Relaxed point defects in PdCu2Be6 (Imma)

Each is one defect in a periodic cell, named by the atoms that it adds and removes. Nearby atoms may have rearranged, and its site needn't be the most stable one. Unless it was free, the lattice is the bulk crystal's, which may come from another functional.

One Cu vacancy (Be60Cu19Pd10), relaxed in r2SCAN+rVV10:
89
Lattice="6.3905 6.4265 -3.0178 0 12.8529 -6.0357 0 8.5686 6.0357" pbc="T T T"
Cu 4.206 18.21 -6.753
Be 2.129 12.852 -6.033
Be 2.126 14.994 -6.037
Be 6.387 14.996 -6.034
Be 6.381 19.275 -6.04
Be 6.376 21.421 -6.044
Cu 4.204 11.782 -5.319
Cu 4.203 16.069 -5.322
Cu 4.202 20.344 -5.323
Pd 0.006 11.775 -5.202
Be 5.331 9.644 -4.519
Be 3.193 9.655 -4.52
Be 1.053 13.923 -4.543
Be 3.191 13.927 -4.522
Be 5.329 13.924 -4.52
Be 3.191 18.213 -4.525
Be 5.334 18.207 -4.52
Be 5.33 22.482 -4.52
Pd 6.384 24.63 -3.861
Cu 2.188 11.792 -3.727
Cu 2.19 16.062 -3.73
Be 0.001 6.43 -3.016
Be 4.259 8.579 -3.007
Be 0.005 10.709 -3.014
Be 4.272 10.717 -3.021
Be 4.266 12.839 -3.04
Be 4.267 15.014 -3.04
Be 4.265 17.141 -3.02
Be 4.268 19.277 -3.014
Be 4.267 21.415 -3.017
Be 4.263 23.554 -3.01
Cu 2.186 5.351 -2.304
Cu 2.188 9.639 -2.303
Cu 2.211 13.923 -2.285
Cu 2.19 18.209 -2.305
Pd 6.389 18.214 -2.179
Pd 6.326 13.926 -2.141
Be 1.059 3.212 -1.501
Be 1.058 7.498 -1.504
Be 3.189 7.491 -1.512
Be 5.324 7.492 -1.519
Be 3.187 11.748 -1.522
Be 1.065 11.786 -1.503
Be 5.337 11.765 -1.521
Be 1.064 16.054 -1.508
Be 3.186 16.104 -1.523
Be 5.334 16.09 -1.52
Be 1.064 20.346 -1.5
Be 3.196 20.35 -1.512
Be 5.333 20.354 -1.516
Be 5.327 24.639 -1.513
Pd 0.005 5.369 -0.831
Pd 0 9.634 -0.829
Pd 0.005 13.927 -0.844
Cu 4.203 9.644 -0.715
Cu 4.202 18.205 -0.707
Cu 4.2 22.497 -0.718
Be 2.129 4.288 -0.004
Be 2.13 6.425 -0.004
Be 2.129 8.573 -0.004
Be 2.139 10.714 0.006
Be 6.388 10.71 0
Be 2.11 12.843 0.014
Be 2.11 15.006 0.013
Be 2.133 17.133 0.005
Be 6.383 17.137 0.003
Be 2.132 19.273 -0.002
Cu 4.203 11.808 0.694
Cu 4.2 16.035 0.697
Pd -0.001 3.21 0.836
Pd 0 16.06 0.841
Be 1.057 5.363 1.498
Be 1.058 9.646 1.5
Be 3.19 9.619 1.516
Be 1.065 13.929 1.503
Be 3.182 13.926 1.53
Be 5.35 13.92 1.538
Be 1.06 18.205 1.504
Pd 6.383 16.067 2.175
Cu 2.182 7.498 2.293
Cu 2.192 11.781 2.302
Cu 2.19 16.072 2.304
Be 0.038 6.419 3.025
Be 0.039 8.577 3.025
Be 4.263 12.85 3.009
Be 0.002 12.852 3.02
Be 4.261 14.996 3.008
Cu 2.188 9.634 3.734
Be 3.194 11.782 4.524
